Relaxed structures: Ti(0001) on SrF2(110) (fluorite structure)

The metal film is strained to fit the substrate, and the learned potential PET-MAD placed it. DFT then relaxed the substrate's upper half and the film's two nearest planes, with the rest of the film rigid.

The interface (50 F, 25 Sr and 64 Ti atoms), relaxed in r2SCAN+rVV10:
139
Lattice="0 5.7633 0 -20.3764 0 0 0 0 29.0739" pbc="T T F"
F -18.338 1.361 5.502
F -14.263 1.361 5.502
F -10.187 1.361 5.502
F -6.112 1.361 5.502
F -2.037 1.361 5.502
F -18.338 4.409 5.5
F -14.263 4.409 5.5
F -10.188 4.409 5.5
F -6.113 4.409 5.5
F -2.037 4.409 5.5
Sr -16.302 0.003 5.627
Sr -12.226 0.003 5.627
Sr -8.151 0.003 5.627
Sr -4.076 0.003 5.627
Sr -0.001 0.003 5.627
F -16.302 1.444 7.546
F -12.226 1.444 7.546
F -8.151 1.444 7.546
F -4.076 1.444 7.546
F -0.001 1.444 7.546
Sr -18.341 2.885 7.473
Sr -14.266 2.885 7.473
Sr -10.191 2.885 7.473
Sr -6.116 2.885 7.473
Sr -2.04 2.885 7.473
F -16.302 4.322 7.543
F -12.226 4.322 7.543
F -8.151 4.322 7.543
F -4.076 4.322 7.543
F -0.001 4.322 7.543
Sr -16.301 0 9.581
Sr -12.226 0 9.581
Sr -8.151 0 9.581
Sr -4.075 0 9.581
Sr 0 0 9.581
F -18.339 1.441 9.581
F -14.263 1.441 9.581
F -10.188 1.441 9.581
F -6.113 1.441 9.581
F -2.038 1.441 9.581
F -18.339 4.322 9.581
F -14.263 4.322 9.581
F -10.188 4.322 9.581
F -6.113 4.322 9.581
F -2.038 4.322 9.581
F -20.258 1.499 11.531
F -0.093 4.291 11.548
F -7.934 1.43 11.65
F -12.368 1.518 11.563
Sr -10.23 2.812 11.601
Sr -2.012 2.81 11.59
Sr -14.264 2.93 11.612
Sr -6.075 2.875 11.609
Sr -18.331 2.971 11.601
F -8.149 4.207 11.641
F -12.29 4.337 11.59
F -4.231 1.358 11.663
F -16.301 1.552 11.706
F -4.03 4.245 11.67
F -16.087 4.448 11.681
F -10.146 0.447 12.455
F -18.258 4.87 13.032
F -2.044 0.978 13.083
Sr -20.34 0.025 13.463
Sr -12.176 0.08 13.504
Sr -8.152 5.675 13.541
Sr -16.303 0.157 13.689
Sr -3.972 5.613 13.656
F -6.129 4.095 13.947
F -14.12 1.683 14.014
F -18.734 1.927 13.982
F -11.289 3.485 13.99
F -1.602 3.924 13.999
F -6.085 1.084 14.12
F -14.19 4.631 14.207
Ti -18.897 2.095 15.965
Ti -11.205 3.475 15.964
Ti -1.417 3.726 15.98
Ti -6.181 3.842 15.996
Ti -14.015 1.896 16.064
Ti -6.145 0.985 16.172
Ti -14.007 4.867 16.262
Ti -8.866 2.112 16.58
Ti -3.822 2.336 16.629
Ti -16.594 3.55 16.633
Ti -11.337 0.592 16.705
Ti -1.144 0.794 16.675
Ti -8.85 5.008 16.726
Ti -18.991 5.09 16.688
Ti -3.81 5.146 16.837
Ti -16.507 0.688 16.86
Ti -12.35 2.207 18.639
Ti -7.185 2.294 18.633
Ti -20.034 3.502 18.599
Ti -14.668 0.641 18.727
Ti -2.156 2.248 18.746
Ti -14.873 3.466 18.673
Ti -9.883 3.571 18.698
Ti -12.314 4.913 18.712
Ti -7.065 5.133 18.68
Ti -9.684 0.749 18.848
Ti -19.856 0.756 18.789
Ti -4.649 0.83 18.843
Ti -17.535 2.199 18.764
Ti -4.743 3.601 18.822
Ti -1.991 5.014 18.758
Ti -17.357 4.964 18.894
Ti -16.45 0.733 21.137
Ti -11.356 0.733 21.137
Ti -6.261 0.733 21.137
Ti -1.167 0.733 21.137
Ti -18.997 2.174 21.137
Ti -13.903 2.174 21.137
Ti -8.809 2.174 21.137
Ti -3.714 2.174 21.137
Ti -16.45 3.615 21.137
Ti -11.356 3.615 21.137
Ti -6.261 3.615 21.137
Ti -1.167 3.615 21.137
Ti -18.997 5.056 21.137
Ti -13.903 5.056 21.137
Ti -8.809 5.056 21.137
Ti -3.714 5.056 21.137
Ti -19.846 0.733 23.45
Ti -14.752 0.733 23.45
Ti -9.658 0.733 23.45
Ti -4.563 0.733 23.45
Ti -17.299 2.174 23.45
Ti -12.205 2.174 23.45
Ti -7.111 2.174 23.45
Ti -2.016 2.174 23.45
Ti -19.846 3.615 23.45
Ti -14.752 3.615 23.45
Ti -9.658 3.615 23.45
Ti -4.563 3.615 23.45
Ti -17.299 5.056 23.45
Ti -12.205 5.056 23.45
Ti -7.111 5.056 23.45
Ti -2.016 5.056 23.45

The substrate's slab alone (50 F and 25 Sr atoms), relaxed in r2SCAN+rVV10:
75
Lattice="0 5.7633 0 -20.3764 0 0 0 0 29.0739" pbc="T T F"
F -18.338 1.361 5.502
F -14.263 1.361 5.502
F -10.187 1.361 5.502
F -6.112 1.361 5.502
F -2.037 1.361 5.502
F -18.338 4.409 5.5
F -14.263 4.409 5.5
F -10.188 4.409 5.5
F -6.113 4.409 5.5
F -2.037 4.409 5.5
Sr -16.302 0.003 5.627
Sr -12.226 0.003 5.627
Sr -8.151 0.003 5.627
Sr -4.076 0.003 5.627
Sr -0.001 0.003 5.627
F -16.302 1.444 7.546
F -12.226 1.444 7.546
F -8.151 1.444 7.546
F -4.076 1.444 7.546
F -0.001 1.444 7.546
Sr -18.341 2.885 7.473
Sr -14.266 2.885 7.473
Sr -10.191 2.885 7.473
Sr -6.116 2.885 7.473
Sr -2.04 2.885 7.473
F -16.302 4.322 7.543
F -12.226 4.322 7.543
F -8.151 4.322 7.543
F -4.076 4.322 7.543
F -0.001 4.322 7.543
Sr -16.301 0 9.581
Sr -12.226 0 9.581
Sr -8.151 0 9.581
Sr -4.075 0 9.581
Sr 0 0 9.581
F -18.339 1.441 9.581
F -14.263 1.441 9.581
F -10.188 1.441 9.581
F -6.113 1.441 9.581
F -2.038 1.441 9.581
F -18.339 4.322 9.581
F -14.263 4.322 9.581
F -10.188 4.322 9.581
F -6.113 4.322 9.581
F -2.038 4.322 9.581
F -16.3 1.444 11.617
F -12.225 1.444 11.617
F -8.15 1.444 11.617
F -4.074 1.444 11.617
F 0.001 1.444 11.617
F -16.301 4.322 11.615
F -12.225 4.322 11.615
F -8.15 4.322 11.615
F -4.075 4.322 11.615
F 0 4.322 11.615
Sr -18.339 2.882 11.688
Sr -14.264 2.882 11.688
Sr -10.188 2.882 11.688
Sr -6.113 2.882 11.688
Sr -2.038 2.882 11.688
Sr -16.303 5.761 13.537
Sr -12.228 5.761 13.537
Sr -8.152 5.761 13.537
Sr -4.077 5.761 13.537
Sr -0.002 5.761 13.537
F -18.338 1.353 13.654
F -14.262 1.353 13.654
F -10.187 1.353 13.654
F -6.112 1.353 13.654
F -2.036 1.353 13.654
F -18.338 4.403 13.659
F -14.263 4.403 13.659
F -10.188 4.403 13.659
F -6.113 4.403 13.659
F -2.037 4.403 13.659

The strained film alone (64 Ti atoms), relaxed in r2SCAN+rVV10:
64
Lattice="0 5.7633 0 -20.3764 0 0 0 0 29.0739" pbc="T T F"
Ti -16.455 1.089 15.972
Ti -11.361 1.089 15.972
Ti -6.266 1.089 15.972
Ti -1.172 1.089 15.972
Ti -19.002 2.53 15.972
Ti -13.908 2.53 15.972
Ti -8.813 2.53 15.972
Ti -3.719 2.53 15.972
Ti -16.455 3.97 15.972
Ti -11.361 3.97 15.972
Ti -6.266 3.97 15.972
Ti -1.172 3.97 15.972
Ti -19.002 5.411 15.972
Ti -13.908 5.411 15.972
Ti -8.813 5.411 15.972
Ti -3.719 5.411 15.972
Ti -19.908 1.088 18.142
Ti -14.813 1.088 18.142
Ti -9.719 1.088 18.142
Ti -4.625 1.088 18.142
Ti -17.361 2.529 18.142
Ti -12.267 2.529 18.142
Ti -7.172 2.529 18.142
Ti -2.078 2.529 18.142
Ti -19.908 3.97 18.142
Ti -14.813 3.97 18.142
Ti -9.719 3.97 18.142
Ti -4.625 3.97 18.142
Ti -17.361 5.411 18.142
Ti -12.267 5.411 18.142
Ti -7.172 5.411 18.142
Ti -2.078 5.411 18.142
Ti -16.415 1.086 20.562
Ti -11.321 1.086 20.562
Ti -6.227 1.086 20.562
Ti -1.133 1.086 20.562
Ti -18.962 2.527 20.562
Ti -13.868 2.527 20.562
Ti -8.774 2.527 20.562
Ti -3.68 2.527 20.562
Ti -16.415 3.968 20.562
Ti -11.321 3.968 20.562
Ti -6.227 3.968 20.562
Ti -1.133 3.968 20.562
Ti -18.962 5.409 20.562
Ti -13.868 5.409 20.562
Ti -8.774 5.409 20.562
Ti -3.68 5.409 20.562
Ti -19.811 1.086 22.875
Ti -14.717 1.086 22.875
Ti -9.623 1.086 22.875
Ti -4.529 1.086 22.875
Ti -17.264 2.527 22.875
Ti -12.17 2.527 22.875
Ti -7.076 2.527 22.875
Ti -1.982 2.527 22.875
Ti -19.811 3.968 22.875
Ti -14.717 3.968 22.875
Ti -9.623 3.968 22.875
Ti -4.529 3.968 22.875
Ti -17.264 5.409 22.875
Ti -12.17 5.409 22.875
Ti -7.076 5.409 22.875
Ti -1.982 5.409 22.875
